Relaxed crystal structures

LaMg (Pm-3m), relaxed in r2SCAN+rVV10:
{"group": "Pm-3m", "cell": {"a": 3.961}, "sites": [["La", "1a", 0, 0, 0], ["Mg", "1b", 0.5, 0.5, 0.5]]}

La3Lu (Pm-3m), relaxed in r2SCAN+rVV10:
{"group": "Pm-3m", "cell": {"a": 5.151}, "sites": [["Lu", "1a", 0, 0, 0], ["La", "3c", 0, 0.5, 0.5]]}

La3Y (Pm-3m), relaxed in r2SCAN+rVV10:
{"group": "Pm-3m", "cell": {"a": 5.208}, "sites": [["Y", "1a", 0, 0, 0], ["La", "3c", 0, 0.5, 0.5]]}

La7Lu (Fm-3m), relaxed in r2SCAN+rVV10:
{"group": "Fm-3m", "cell": {"a": 10.382}, "sites": [["Lu", "4a", 0, 0, 0], ["La", "4b", 0.5, 0.5, 0.5], ["La", "24d", 0, 0.25, 0.25]]}

La7Lu (P-6m2), relaxed in r2SCAN+rVV10:
{"group": "P-6m2", "cell": {"a": 3.704, "c": 23.925}, "sites": [["Lu", "1c", "1/3", "2/3", 0], ["La", "2g", 0, 0, 0.1195], ["La", "2i", "2/3", "1/3", 0.2465], ["La", "2g", 0, 0, 0.3718], ["La", "1d", "1/3", "2/3", 0.5]]}

La7Lu (P63/mmc), relaxed in r2SCAN+rVV10:
{"group": "P6_3/mmc", "cell": {"a": 7.402, "c": 11.806}, "sites": [["Lu", "2c", "1/3", "2/3", 0.25], ["La", "6h", 0.8347, 0.6694, 0.25], ["La", "2a", 0, 0, 0], ["La", "6g", 0.5, 0, 0]]}
